Relaxed crystal structures

ZnIn3P4 (P-43m), relaxed in r2SCAN+rVV10:
{"group": "P-43m", "cell": {"a": 5.759}, "sites": [["In", "3c", 0, 0.5, 0.5], ["Zn", "1a", 0, 0, 0], ["P", "4e", 0.2377, 0.2377, 0.2377]]}

ZnIn3S4 (P3m1), relaxed in r2SCAN+rVV10:
{"group": "P3m1", "cell": {"a": 3.86, "c": 15.545}, "sites": [["S", "1c", "2/3", "1/3", 0.0942], ["In", "1b", "1/3", "2/3", 0.1696], ["In", "1b", "1/3", "2/3", 0.3491], ["S", "1c", "2/3", "1/3", 0.4246], ["S", "1b", "1/3", "2/3", 0.6177], ["In", "1c", "2/3", "1/3", 0.6941], ["Zn", "1c", "2/3", "1/3", 0.8674], ["S", "1b", "1/3", "2/3", 0.8969]]}

In3Se4S (P3m1), relaxed in r2SCAN+rVV10:
{"group": "P3m1", "cell": {"a": 3.982, "c": 15.06}, "sites": [["Se", "1a", 0, 0, 0], ["In", "1b", "1/3", "2/3", 0.0817], ["S", "1b", "1/3", "2/3", 0.2426], ["In", "1c", "2/3", "1/3", 0.3441], ["Se", "1a", 0, 0, 0.435], ["Se", "1b", "1/3", "2/3", 0.6108], ["In", "1a", 0, 0, 0.7108], ["Se", "1c", "2/3", "1/3", 0.8098]]}

In3Se4S (R-3m), relaxed in r2SCAN+rVV10:
{"group": "R-3m", "cell": {"a": 3.905, "c": 44.65}, "sites": [["S", "3a", 0, 0, 0], ["In", "3b", 0, 0, 0.5], ["In", "6c", 0, 0, 0.3726], ["Se", "6c", 0, 0, 0.1319], ["Se", "6c", 0, 0, 0.2636]]}

In3Te4Se (R-3m), relaxed in r2SCAN+rVV10:
{"group": "R-3m", "cell": {"a": 4.2, "c": 45.955}, "sites": [["Se", "3a", 0, 0, 0], ["In", "3b", 0, 0, 0.5], ["In", "6c", 0, 0, 0.3718], ["Te", "6c", 0, 0, 0.1299], ["Te", "6c", 0, 0, 0.2611]]}

In3Se4S (Cm), relaxed in r2SCAN+rVV10:
{"group": "Cm", "cell": {"a": 6.95, "b": 3.956, "c": 15.05, "beta": 88.34}, "sites": [["In", "2a", 0.3294, 0, 0.1005], ["In", "2a", 0.6389, 0, 0.4714], ["In", "2a", 0.9719, 0, 0.7339], ["Se", "2a", 0.2972, 0, 0.8251], ["Se", "2a", 0.3131, 0, 0.3898], ["Se", "2a", 0.6667, 0, 0], ["Se", "2a", 0.995, 0, 0.1991], ["S", "2a", 0.6402, 0, 0.6325]]}

In3Se4S (P1), relaxed in r2SCAN+rVV10:
{"group": "P1", "cell": {"a": 4.005, "b": 10.66, "c": 14.823, "alpha": 93.33, "beta": 92.9, "gamma": 80.06}, "sites": [["In", "1a", 0.5109, 0.1281, 0.3682], ["In", "1a", 0.7629, 0.4882, 0.3392], ["In", "1a", 0.1545, 0.789, 0.3482], ["In", "1a", 0.8601, 0.2096, 0.716], ["In", "1a", 0.2269, 0.5588, 0.7244], ["In", "1a", 0.5552, 0.8812, 0.7239], ["In", "1a", 0.6522, 0.6643, -0.0099], ["In", "1a", 0.2889, 0.3322, 0.9774], ["In", "1a", 0.9685, 0.0039, 0.9905], ["Se", "1a", 0.0648, 0.0139, 0.4624], ["Se", "1a", 0.951, 0.2509, 0.2815], ["Se", "1a", 0.3874, 0.3669, 0.4803], ["Se", "1a", 0.2178, 0.5726, 0.2381], ["Se", "1a", 0.7008, 0.6878, 0.4497], ["Se", "1a", 0.6024, 0.9163, 0.257], ["Se", "1a", 0.4025, 0.0912, 0.627], ["Se", "1a", 0.6933, 0.4233, 0.6145], ["Se", "1a", 0.0974, 0.7676, 0.6332], ["Se", "1a", 0.4285, 0.1248, 0.0686], ["Se", "1a", 0.7546, 0.4439, 0.0616], ["Se", "1a", 0.1109, 0.7861, 0.0676], ["S", "1a", 0.6877, 0.6578, 0.8243], ["S", "1a", 0.2884, 0.3358, 0.8117], ["S", "1a", -0.0212, 0.0023, 0.8262]]}

In3Se4S (Cm), relaxed in r2SCAN+rVV10:
{"group": "Cm", "cell": {"a": 21.651, "b": 3.923, "c": 15.245, "beta": 90.79}, "sites": [["In", "2a", 0, 0, 0], ["In", "2a", 0.065, 0, 0.6288], ["In", "2a", 0.1916, 0, 0.3757], ["In", "2a", 0.2729, 0, 0.0022], ["In", "2a", 0.3998, 0, 0.6274], ["In", "2a", 0.5237, 0, 0.3685], ["In", "2a", 0.6355, 0, 0.9976], ["In", "2a", 0.7327, 0, 0.6346], ["In", "2a", 0.8581, 0, 0.3693], ["Se", "2a", 0.0917, 0, 0.1074], ["Se", "2a", 0.1814, 0, 0.8896], ["Se", "2a", 0.294, 0, 0.7113], ["Se", "2a", 0.2985, 0, 0.2859], ["Se", "2a", 0.5224, 0, 0.8955], ["Se", "2a", 0.6238, 0, 0.7078], ["Se", "2a", 0.6335, 0, 0.2887], ["Se", "2a", 0.7386, 0, 0.1073], ["Se", "2a", 0.854, 0, 0.9373], ["Se", "2a", 0.8973, 0, 0.0813], ["Se", "2a", 0.9575, 0, 0.7077], ["Se", "2a", 0.9648, 0, 0.28], ["S", "2a", 0.0727, 0, 0.4711], ["S", "2a", 0.4094, 0, 0.4698], ["S", "2a", 0.7425, 0, 0.477]]}

In3SeS4 (Cm), relaxed in r2SCAN+rVV10:
{"group": "Cm", "cell": {"a": 21.101, "b": 3.802, "c": 14.878, "beta": 90.79}, "sites": [["In", "2a", 0, 0, 0], ["In", "2a", 0.0651, 0, 0.636], ["In", "2a", 0.1898, 0, 0.3729], ["In", "2a", 0.271, 0, 0.0118], ["In", "2a", 0.4004, 0, 0.6362], ["In", "2a", 0.5232, 0, 0.367], ["In", "2a", 0.6333, 0, 1.0107], ["In", "2a", 0.7332, 0, 0.6418], ["In", "2a", 0.8556, 0, 0.3716], ["S", "2a", 0.089, 0, 0.1078], ["Se", "2a", 0.181, 0, 0.8911], ["S", "2a", 0.2945, 0, 0.7126], ["S", "2a", 0.298, 0, 0.2922], ["S", "2a", 0.5238, 0, 0.9027], ["S", "2a", 0.6242, 0, 0.7078], ["S", "2a", 0.6323, 0, 0.2931], ["S", "2a", 0.7366, 0, 0.1096], ["Se", "2a", 0.8555, 0, 0.9427], ["Se", "2a", 0.898, 0, 0.0918], ["S", "2a", 0.9583, 0, 0.71], ["S", "2a", 0.9629, 0, 0.2867], ["S", "2a", 0.073, 0, 0.4749], ["S", "2a", 0.4097, 0, 0.4753], ["S", "2a", 0.7424, 0, 0.4806]]}

In3SeS4 (Cm), relaxed in r2SCAN:
{"group": "Cm", "cell": {"a": 21.21, "b": 3.817, "c": 15.433, "beta": 90.91}, "sites": [["In", "2a", 0, 0, 0], ["In", "2a", 0.0647, 0, 0.6314], ["In", "2a", 0.1876, 0, 0.3746], ["In", "2a", 0.2686, 0, 0.0139], ["In", "2a", 0.3993, 0, 0.6309], ["In", "2a", 0.5212, 0, 0.3713], ["In", "2a", 0.6325, 0, 0.0107], ["In", "2a", 0.732, 0, 0.6344], ["In", "2a", 0.8538, 0, 0.374], ["S", "2a", 0.0885, 0, 0.1043], ["Se", "2a", 0.1807, 0, 0.8949], ["S", "2a", 0.2927, 0, 0.7029], ["S", "2a", 0.2959, 0, 0.298], ["S", "2a", 0.5229, 0, 0.9064], ["S", "2a", 0.6238, 0, 0.7009], ["S", "2a", 0.6297, 0, 0.2985], ["S", "2a", 0.7354, 0, 0.1081], ["Se", "2a", 0.8541, 0, 0.9477], ["Se", "2a", 0.8981, 0, 0.0889], ["S", "2a", 0.9574, 0, 0.7017], ["S", "2a", 0.9614, 0, 0.2943], ["S", "2a", 0.071, 0, 0.4759], ["S", "2a", 0.4068, 0, 0.4756], ["S", "2a", 0.7395, 0, 0.479]]}
